Relaxed surfaces of SnLi2S3 (C2/c)

Miller indices refer to the conventional cell with roughly a = 6.3 Å, b = 10.9 Å, c = 12.2 Å, beta = 99.9°. A slab's termination, or an adsorbate's site, needn't be the most stable one. Unless it was free, the lattice is the bulk crystal's, which may come from another functional.

A (13-3) slab (40 Li, 60 S and 20 Sn atoms), relaxed in r2SCAN+rVV10:
120
Lattice="10.8626 0 0 3.6142 14.5298 0 0 0 24.6466" pbc="T T F"
S 9.976 13.213 6.394
S 9.931 5.986 6.453
S 2.592 2.813 6.69
S 2.634 10.063 6.716
S 6.423 10.093 6.714
S 6.411 2.737 6.812
Li 8.024 8.247 7.029
Li 11.877 8.254 7.042
Li 1 0.941 7.067
Li 8.049 0.905 7.08
Li 4.451 1.113 7.122
S 9.94 2.666 7.078
Li 4.513 4.436 7.057
S 6.437 6.341 7.079
S 2.588 6.365 7.097
Li 4.503 8.261 7.086
S 9.955 9.891 7.117
Li 4.518 11.728 7.058
S 13.432 13.634 7.082
S 6.503 13.67 7.088
Sn 8.128 4.408 7.186
Sn 11.743 4.439 7.181
Sn 8.156 11.698 7.166
Sn 11.777 11.68 7.166
Li 2.721 2.714 9.291
Li 2.677 9.97 9.32
Li 6.364 9.98 9.309
Li 6.364 2.698 9.455
S 0.92 0.862 9.613
Li 9.935 2.654 9.647
Sn 2.7 6.366 9.635
Sn 6.328 6.365 9.626
S 4.524 8.155 9.593
S 8.151 11.822 9.636
S 11.773 11.811 9.635
Sn 6.345 13.63 9.629
Sn 13.573 13.631 9.618
S 4.488 0.933 9.729
S 11.775 4.522 9.652
S 4.515 4.59 9.691
S 8.142 4.561 9.652
S 8.085 8.166 9.747
Li 9.959 9.913 9.664
S 4.528 11.842 9.695
S 8.167 0.89 9.766
Li 9.956 6.36 9.84
S 11.804 8.162 9.752
Li 9.953 13.622 9.871
Li 4.489 4.499 12.238
S 2.675 6.33 12.187
S 6.377 6.318 12.206
S 6.391 13.599 12.181
S 13.529 13.596 12.18
Li 0.909 0.87 12.317
Sn 4.499 0.896 12.32
Sn 8.17 0.874 12.33
S 6.338 2.631 12.267
Li 8.142 4.514 12.323
Sn 11.786 8.132 12.327
Li 4.513 8.159 12.33
Sn 8.115 8.155 12.317
S 9.958 9.912 12.254
Li 4.518 11.779 12.323
Li 8.088 11.777 12.338
Li 11.81 11.782 12.309
S 9.908 2.711 12.441
Li 11.796 4.53 12.409
S 9.947 6.397 12.379
S 9.941 13.646 12.393
S 2.747 2.698 12.459
S 2.645 9.96 12.465
S 6.37 9.962 12.467
Li 6.328 2.668 14.807
Li 9.945 9.937 14.776
S 4.481 0.867 14.894
S 8.2 0.862 14.9
S 8.117 8.139 14.881
S 11.797 8.095 14.917
Sn 2.722 2.663 15.012
Sn 9.956 2.664 15.02
S 11.769 4.439 14.956
S 4.51 4.506 14.995
S 8.143 4.468 14.995
Li 6.349 6.374 15
S 4.502 8.167 15.034
Sn 2.691 9.928 15.018
Sn 6.326 9.927 15.029
S 4.508 11.716 14.951
S 8.126 11.748 15.012
S 11.748 11.736 15.011
Li 9.94 13.646 14.982
S 0.898 0.874 15.053
Li 9.92 6.33 15.192
Li 6.36 13.588 15.327
Li 13.534 13.578 15.338
Li 2.701 6.315 15.355
S 2.834 2.664 17.55
Sn 4.541 4.59 17.466
Sn 8.157 4.621 17.461
Li 11.834 7.916 17.525
Sn 8.122 11.878 17.481
Sn 11.742 11.861 17.48
S 9.944 13.667 17.53
Li 0.919 0.768 17.56
Li 4.407 0.774 17.605
Li 8.261 0.781 17.618
S 9.848 2.688 17.567
Li 11.771 4.592 17.59
S 6.345 6.363 17.568
Li 4.422 8.087 17.58
Li 8.235 8.123 17.567
S 2.533 9.888 17.559
S 6.466 9.924 17.565
Li 4.518 11.83 17.588
S 9.874 6.291 17.835
S 6.402 13.496 17.931
S 13.476 13.465 17.932
S 2.83 6.216 17.956
S 6.353 3.042 18.194
S 9.923 10.346 18.252

A (101) slab (40 Li, 60 S and 20 Sn atoms), relaxed in r2SCAN+rVV10:
120
Lattice="10.8682 0 0 0 14.5289 0 0 0 24.6324" pbc="T T F"
S 9.923 3.086 6.45
S 6.38 10.351 6.45
S 2.604 6.238 6.695
S 2.83 13.503 6.695
S 6.414 6.352 6.808
S 9.888 13.616 6.808
Li 4.533 4.639 7.049
Li 0.901 11.904 7.049
Li 0.945 0.723 7.105
Li 4.409 0.851 7.067
Li 8.266 0.933 7.057
S 2.538 2.662 7.086
S 6.469 2.737 7.065
S 9.949 6.408 7.067
Li 4.489 7.987 7.105
Li 1.025 8.116 7.067
Li 8.036 8.197 7.057
S 2.897 9.926 7.086
S 9.833 10.001 7.065
S 6.353 13.673 7.067
Sn 0.878 4.626 7.175
Sn 8.126 4.678 7.183
Sn 4.556 11.891 7.175
Sn 8.176 11.942 7.183
Li 2.739 6.352 9.287
Li 2.695 13.616 9.287
Li 6.358 6.373 9.447
Li 9.944 13.637 9.447
S 4.515 0.945 9.611
Sn 2.691 2.701 9.625
Sn 6.336 2.705 9.607
S 0.907 4.543 9.647
S 8.142 4.522 9.65
Li 9.943 6.418 9.638
S 0.919 8.209 9.611
Sn 2.743 9.966 9.625
Sn 9.967 9.97 9.607
S 4.527 11.807 9.647
S 8.16 11.787 9.65
Li 6.359 13.683 9.638
S 0.937 0.879 9.726
S 4.512 4.478 9.666
S 4.497 8.143 9.726
S 0.922 11.742 9.666
S 8.121 0.923 9.755
S 8.182 8.187 9.755
Li 9.965 2.732 9.864
Li 6.337 9.996 9.864
S 2.657 2.741 12.178
S 6.389 2.752 12.196
Li 4.499 4.565 12.209
S 6.335 6.433 12.244
S 2.778 10.006 12.178
S 9.914 10.017 12.196
Li 0.935 11.829 12.209
S 9.967 13.698 12.244
Sn 0.92 0.925 12.316
Li 4.518 0.925 12.316
Sn 8.136 0.925 12.316
Li 8.151 4.558 12.316
Li 0.916 8.19 12.316
Sn 4.514 8.19 12.316
Sn 8.166 8.19 12.316
Li 8.151 11.822 12.316
S 9.967 2.682 12.388
Li 0.935 4.551 12.423
S 9.914 6.363 12.437
S 6.335 9.946 12.388
Li 4.499 11.815 12.423
S 6.389 13.628 12.437
S 2.778 6.374 12.455
S 2.657 13.639 12.455
Li 6.337 6.383 14.768
Li 9.965 13.648 14.768
S 8.121 0.928 14.878
S 0.937 0.972 14.907
S 4.497 8.236 14.907
S 8.182 8.193 14.878
S 4.515 0.906 15.022
Li 6.359 2.697 14.994
S 0.922 4.638 14.966
S 4.527 4.573 14.985
S 8.16 4.593 14.983
Sn 2.743 6.414 15.007
Sn 9.967 6.41 15.025
S 0.919 8.17 15.022
Li 9.943 9.962 14.994
S 0.907 11.837 14.985
S 4.512 11.902 14.966
S 8.142 11.858 14.983
Sn 2.691 13.678 15.007
Sn 6.336 13.674 15.025
Li 9.944 2.743 15.186
Li 6.358 10.007 15.186
Li 2.695 2.763 15.346
Li 2.739 10.028 15.346
Sn 8.176 4.438 17.449
Sn 8.126 11.702 17.449
Li 0.945 1.128 17.527
Sn 4.556 4.489 17.457
S 2.897 6.454 17.546
Li 4.489 8.393 17.527
Sn 0.878 11.753 17.457
S 2.538 13.718 17.546
Li 8.266 0.918 17.575
Li 4.409 0.999 17.566
S 6.353 2.707 17.566
Li 0.901 4.476 17.584
S 9.833 6.379 17.568
Li 8.036 8.182 17.575
Li 1.025 8.264 17.566
S 9.949 9.972 17.566
Li 4.533 11.74 17.584
S 6.469 13.643 17.568
S 9.888 2.764 17.824
S 6.414 10.028 17.824
S 2.83 2.877 17.937
S 2.604 10.141 17.937
S 6.38 6.029 18.183
S 9.923 13.293 18.183

A (011) slab (24 Li, 36 S and 12 Sn atoms), relaxed in r2SCAN+rVV10:
72
Lattice="6.2704 0 0 -2.0921 16.1021 0 0 0 26.3121" pbc="T T F"
Sn 0.604 3.173 6.775
S 2.803 8.553 7.28
S 1.549 0.859 7.366
S 2.615 4.358 7.693
S 1.661 12.562 7.679
Li 0.601 14.849 7.854
Li 1.733 6.469 7.973
Li 3.515 2.115 8.429
Sn 2.674 10.668 8.532
S 3.948 7.65 8.766
S 2.626 15.843 8.792
Li 3.607 13.556 9.025
Li 4.372 5.117 9.098
S 5.751 3.136 9.17
S -1.45 11.22 9.301
Sn 0.528 0.873 9.643
Li -0.553 9.046 9.934
Li 1.534 4.242 9.969
Li 0.58 12.521 10.004
S 0.564 6.599 10.102
S -0.517 14.682 10.081
S 1.62 9.99 10.638
S 2.548 1.939 10.807
Sn 2.617 7.666 11.092
Sn 1.579 15.766 11.084
S 3.693 5.4 11.449
S 2.52 13.413 11.457
Li 3.769 11.175 11.643
Li 4.768 3.026 11.731
S 5.742 0.771 11.989
S 4.662 8.716 12.165
Li -1.573 14.546 12.442
Sn -0.523 6.449 12.51
S 0.454 4.178 12.868
S -0.493 12.127 12.955
Li 1.568 1.834 13.156
Li 0.522 9.885 13.156
S 1.537 7.643 13.357
S 0.589 15.592 13.444
Sn 1.566 13.321 13.802
Li 2.616 5.224 13.87
S 2.652 11.054 14.147
S 3.664 2.897 14.323
Li 4.637 0.641 14.581
Li 3.545 8.595 14.669
S 4.794 6.357 14.855
S 3.621 14.37 14.863
Sn 5.735 4.004 15.228
Sn 4.697 12.104 15.22
S 0.587 1.729 15.505
S -0.577 9.78 15.674
S 1.561 5.088 16.231
S 0.479 13.171 16.21
Li 0.463 7.249 16.308
Li -0.491 15.528 16.343
Li 1.597 10.724 16.378
Sn 2.607 2.794 16.67
S 2.493 8.55 17.011
S 3.655 0.532 17.142
Li 2.941 14.653 17.214
Li 3.706 6.214 17.288
S 4.687 3.927 17.52
S 3.366 12.12 17.546
Sn 4.64 9.102 17.78
Li 5.89 1.553 17.883
Li -0.689 13.301 18.339
Li 0.442 4.921 18.458
S -0.618 7.208 18.633
S -1.572 15.412 18.619
S 1.586 2.808 18.946
S 4.51 11.217 19.032
Sn 2.531 0.494 19.537

A (001) slab (16 Li, 24 S and 8 Sn atoms), relaxed in r2SCAN+rVV10:
48
Lattice="6.2737 0 0 -0.0065 10.8626 0 0 0 26.1634" pbc="T T F"
Li 5.768 0.959 7.509
Li 2.706 6.136 7.479
Li 2.505 9.963 7.551
S 1.609 1.016 8.457
S 4.75 6.394 8.545
S 1.625 8.035 8.455
S 4.653 9.99 8.457
S 4.715 2.734 8.577
S 1.493 4.52 8.584
Sn 3.683 0.937 9.989
Sn 0.491 2.737 10.036
Li 3.638 4.548 10.044
Sn 0.509 6.292 10.023
Sn 3.674 8.098 9.981
Li 0.522 9.969 10.006
S 2.686 9.945 11.407
S 5.729 0.943 11.501
S 2.554 2.633 11.501
S 2.559 6.418 11.543
S 5.741 8.108 11.454
S 5.798 4.53 11.559
Li 1.59 0.918 13.088
Li 4.704 2.716 13.082
Li 1.544 4.513 13.075
Li 4.75 6.364 13.081
Li 1.564 8.147 13.082
Li 4.651 9.93 13.082
S 3.609 0.901 14.605
S 0.568 9.876 14.62
S 0.579 2.798 14.662
S 3.678 4.488 14.663
S 3.66 8.186 14.71
S 0.441 6.349 14.756
Li 5.769 0.883 16.119
Sn 2.642 2.694 16.127
Sn 2.618 10.002 16.141
Sn 5.724 4.495 16.174
Li 2.605 6.325 16.157
Sn 5.727 8.195 16.182
S 1.641 0.912 17.579
S 4.693 2.697 17.586
S 4.65 9.9 17.619
S 1.525 4.416 17.706
S 4.748 6.304 17.706
S 1.502 8.259 17.709
Li 0.622 6.331 18.613
Li 3.639 4.472 18.654
Li 0.421 10.158 18.684

A (13-3) slab (56 Li, 84 S and 28 Sn atoms), relaxed in r2SCAN+rVV10 with the first 72 atoms held:
168
Lattice="10.8626 0 0 3.6142 14.5298 0 0 0 29.7766" pbc="T T F"
Li 0.899 0.885 12.327
Sn 4.524 0.881 12.322
Sn 8.144 0.882 12.323
S 6.33 2.632 12.288
Li 4.502 4.497 12.301
Li 8.142 4.514 12.323
Li 11.783 4.531 12.346
S 2.658 6.339 12.275
S 6.394 6.319 12.284
Li 4.522 8.144 12.319
Sn 8.141 8.147 12.323
Sn 11.76 8.148 12.325
S 9.952 9.91 12.27
Li 4.518 11.779 12.323
Li 8.105 11.777 12.322
Li 11.794 11.782 12.325
S 6.387 13.605 12.278
S 13.513 13.608 12.28
S 2.764 2.689 12.372
S 9.89 2.71 12.362
S 9.954 6.397 12.358
S 2.649 9.953 12.369
S 6.385 9.95 12.366
S 9.947 13.649 12.377
S 4.466 0.884 14.845
S 8.202 0.881 14.843
S 8.087 8.145 14.84
S 11.824 8.124 14.849
S 4.519 11.715 14.835
S 0.899 0.925 14.942
Sn 2.711 2.688 14.888
Li 6.329 2.69 14.892
Sn 9.954 2.686 14.887
S 11.76 4.437 14.853
S 4.457 4.515 14.927
S 8.193 4.495 14.937
Li 2.709 6.32 14.888
Li 6.349 6.337 14.911
Li 9.931 6.303 14.866
S 4.521 8.202 14.923
Li 9.952 9.95 14.884
Sn 2.707 9.952 14.888
Sn 6.327 9.954 14.89
S 8.079 11.759 14.934
S 11.815 11.756 14.931
Li 6.361 13.587 14.89
Li 9.947 13.585 14.888
Li 13.534 13.582 14.887
S 2.769 2.687 17.408
S 9.895 2.69 17.41
S 6.327 6.243 17.418
Li 4.498 8.109 17.431
S 6.391 9.93 17.414
S 2.654 9.951 17.405
Li 4.519 11.755 17.449
S 9.948 13.521 17.4
Li 0.9 0.861 17.453
Li 4.487 0.858 17.452
Li 8.176 0.863 17.455
S 6.329 2.73 17.507
Sn 4.52 4.492 17.452
Sn 8.14 4.493 17.453
Li 11.758 4.496 17.457
S 2.76 6.301 17.502
S 9.886 6.321 17.492
Li 8.138 8.126 17.453
Li 11.779 8.143 17.476
S 9.95 10.008 17.488
Sn 8.137 11.758 17.453
Sn 11.757 11.759 17.455
S 6.382 13.562 17.496
S 13.508 13.565 17.499
S 9.974 13.211 6.438
S 9.932 5.984 6.505
S 2.597 2.791 6.741
S 6.411 2.72 6.849
S 2.633 10.049 6.755
S 6.423 10.075 6.758
Li 0.999 0.925 7.102
Li 8.051 0.89 7.105
Li 4.45 1.085 7.138
S 9.944 2.664 7.102
Li 4.516 4.422 7.097
S 2.6 6.345 7.131
S 6.429 6.322 7.118
Li 4.507 8.245 7.12
Li 8.023 8.225 7.068
Li 11.881 8.233 7.074
Li 4.519 11.716 7.089
S 6.492 13.647 7.121
S 13.437 13.618 7.119
Sn 8.121 4.398 7.215
Sn 11.754 4.43 7.207
S 9.955 9.89 7.159
Sn 8.15 11.689 7.198
Sn 11.78 11.673 7.2
Li 2.727 2.697 9.355
Li 2.668 9.947 9.374
Li 6.379 9.956 9.369
Li 6.361 2.691 9.499
S 4.526 8.132 9.629
S 0.916 0.837 9.653
S 4.49 0.898 9.736
Li 9.929 2.638 9.659
S 8.14 4.538 9.681
S 11.781 4.511 9.682
S 4.519 4.579 9.74
Sn 2.709 6.346 9.68
Sn 6.331 6.344 9.678
S 8.096 8.132 9.749
Li 9.955 9.904 9.702
S 4.526 11.834 9.736
S 8.146 11.81 9.67
S 11.774 11.796 9.671
Sn 6.34 13.611 9.673
Sn 13.573 13.61 9.665
S 8.167 0.86 9.766
Li 9.955 6.343 9.806
S 11.803 8.129 9.751
Li 9.952 13.604 9.855
Li 9.942 13.566 19.921
S 0.892 0.806 20.041
S 4.478 4.511 20.026
S 8.185 4.508 20.028
Li 6.325 6.296 19.971
S 11.762 8.061 20.037
S 11.791 11.742 20.041
S 8.114 11.78 20.011
S 4.507 0.844 20.105
S 8.135 0.83 20.107
Li 6.325 2.736 20.074
S 11.755 4.508 20.148
Sn 2.71 6.294 20.097
Sn 9.95 6.296 20.098
S 4.5 8.129 20.095
S 8.141 8.102 20.095
Li 6.351 10.002 20.117
S 4.503 11.803 20.124
Sn 6.322 13.56 20.111
Sn 13.555 13.558 20.103
Li 9.919 9.949 20.278
Li 2.75 2.693 20.403
Li 9.901 2.684 20.408
Li 2.691 9.943 20.422
Sn 4.5 0.967 22.577
Sn 8.13 0.951 22.578
S 6.326 2.75 22.618
S 2.818 6.295 22.646
Sn 4.527 8.21 22.569
Sn 8.16 8.241 22.561
Li 11.831 11.555 22.638
Li 0.9 0.924 22.687
Li 4.4 4.407 22.703
Li 8.258 4.415 22.709
Li 11.774 4.395 22.657
S 9.852 6.318 22.658
Li 11.764 8.218 22.679
S 6.336 9.976 22.675
Li 4.42 11.715 22.674
Li 8.23 11.75 22.672
S 13.402 13.523 22.656
S 6.458 13.552 22.657
S 9.87 9.92 22.928
S 2.785 2.591 23.021
S 9.858 2.565 23.019
S 2.822 9.849 23.036
S 6.348 6.656 23.271
S 9.921 13.959 23.338
